Relaxed structures: I4/mmm In(110) on Pm-3m HoHg(100)

5 cells of In(110) on 4 of HoHg(100), with [1-13] along [010]; the film is strained by −1.0% and −1.9% in the plane and +3.4% along its normal. The learned potential PET-MAD placed the film on the substrate, for up to three pairs of terminations. DFT then relaxed up to 6 Å on each side of the interface, with the rest of the substrate held and the rest of the film rigid, and the same atoms of each slab alone.

The interface (Hg16Ho16In25), relaxed in r2SCAN+rVV10:
57
Lattice="7.32 0 0 0 7.32 0 0 0 38.4" pbc="T T F"
Hg 1.829 1.824 6.729
Hg 5.489 1.824 6.729
Hg 1.829 5.484 6.729
Hg 5.489 5.484 6.729
Ho 0 3.655 8.411
Ho 3.66 3.655 8.411
Ho 0 7.315 8.411
Ho 3.66 7.315 8.411
Hg 1.834 1.836 10.295
Hg 5.494 1.836 10.295
Hg 1.834 5.496 10.295
Hg 5.494 5.496 10.295
Ho 0 0 12.175
Ho 3.66 0 12.175
Ho 0 3.66 12.175
Ho 3.66 3.66 12.175
Hg 1.83 1.83 14.005
Hg 5.49 1.83 14.005
Hg 1.83 5.49 14.005
Hg 5.49 5.49 14.005
Ho 3.667 3.661 15.813
Ho 0.001 7.318 15.815
Ho 3.651 0 15.867
Ho 7.318 3.66 15.88
Hg 1.85 1.843 17.634
Hg 5.478 1.804 17.635
Hg 1.851 5.478 17.637
Hg 5.477 5.514 17.634
Ho 0.028 0.011 19.477
Ho 3.668 3.649 19.505
Ho 7.273 3.664 19.615
Ho 3.638 7.311 19.683
In 5.536 1.744 21.523
In 1.757 1.968 21.526
In 1.756 5.349 21.517
In 5.54 5.578 21.509
In 3.423 7.298 23.157
In 7.078 3.689 23.396
In 1.058 1.196 24.621
In 4.606 2.354 24.625
In 2.211 4.99 24.695
In 5.725 6.112 24.719
In 6.283 1.389 27.184
In 1.891 2.853 27.184
In 4.819 4.317 27.184
In 0.427 5.781 27.184
In 3.355 7.245 27.184
In 1.16 0.65 29.562
In 4.088 2.114 29.562
In 7.016 3.578 29.562
In 2.624 5.042 29.562
In 5.552 6.506 29.562
In 6.284 1.387 31.956
In 1.892 2.851 31.956
In 4.82 4.315 31.956
In 0.428 5.779 31.956
In 3.356 7.243 31.956

The strained slab of I4/mmm In(110) alone (In25), relaxed in r2SCAN+rVV10:
25
Lattice="7.32 0 0 0 7.32 0 0 0 23.04" pbc="T T F"
In 6.315 1.383 6.386
In 1.923 2.847 6.386
In 4.851 4.311 6.386
In 0.459 5.775 6.386
In 3.387 7.239 6.386
In 1.191 0.65 8.889
In 4.119 2.114 8.889
In 7.047 3.578 8.889
In 2.655 5.042 8.889
In 5.583 6.506 8.889
In 6.316 1.383 11.52
In 1.924 2.847 11.52
In 4.852 4.311 11.52
In 0.46 5.775 11.52
In 3.388 7.239 11.52
In 1.193 0.644 13.898
In 4.121 2.108 13.898
In 7.049 3.572 13.898
In 2.657 5.036 13.898
In 5.585 6.5 13.898
In 6.317 1.381 16.292
In 1.925 2.845 16.292
In 4.853 4.309 16.292
In 0.461 5.773 16.292
In 3.389 7.237 16.292

The interface (Hg16Ho16In25), relaxed in r2SCAN+rVV10:
57
Lattice="7.32 0 0 0 7.32 0 0 0 38.4" pbc="T T F"
Ho 0.001 3.655 6.919
Ho 3.661 3.655 6.919
Ho 0.001 7.315 6.919
Ho 3.661 7.315 6.919
Hg 1.831 1.833 8.629
Hg 5.491 1.833 8.629
Hg 1.831 5.493 8.629
Hg 5.491 5.493 8.629
Ho 0.001 3.657 10.618
Ho 3.661 3.657 10.618
Ho 0.001 7.317 10.618
Ho 3.661 7.317 10.618
Hg 1.83 1.83 12.469
Hg 5.49 1.83 12.469
Hg 1.83 5.49 12.469
Hg 5.49 5.49 12.469
Ho 0 0 14.299
Ho 3.66 0 14.299
Ho 0 3.66 14.299
Ho 3.66 3.66 14.299
Hg 1.705 1.95 16.17
Hg 5.611 1.954 16.17
Hg 1.71 5.367 16.169
Hg 5.613 5.37 16.169
Ho 3.661 0.003 17.644
Ho 0 0 17.959
Ho 3.658 3.657 17.956
Ho 7.318 3.659 18.602
Hg 2.064 1.592 19.64
Hg 5.254 1.595 19.643
Hg 2.068 5.725 19.633
Hg 5.25 5.723 19.636
In 7.307 1.477 21.778
In 2.181 3.645 21.764
In 5.143 3.675 21.776
In 0.017 5.836 21.754
In 3.668 7.314 21.898
In 1.545 0.732 24.437
In 4.454 2.133 24.444
In 0.039 3.652 24.399
In 2.968 5.127 24.44
In 5.876 6.561 24.444
In 3.691 0.019 27.082
In 6.618 1.483 27.082
In 2.226 2.947 27.082
In 5.154 4.411 27.082
In 0.762 5.875 27.082
In 1.495 0.744 29.46
In 4.423 2.208 29.46
In 0.031 3.672 29.46
In 2.959 5.136 29.46
In 5.887 6.6 29.46
In 3.691 0.017 31.854
In 6.619 1.481 31.854
In 2.227 2.945 31.854
In 5.155 4.409 31.854
In 0.763 5.873 31.854
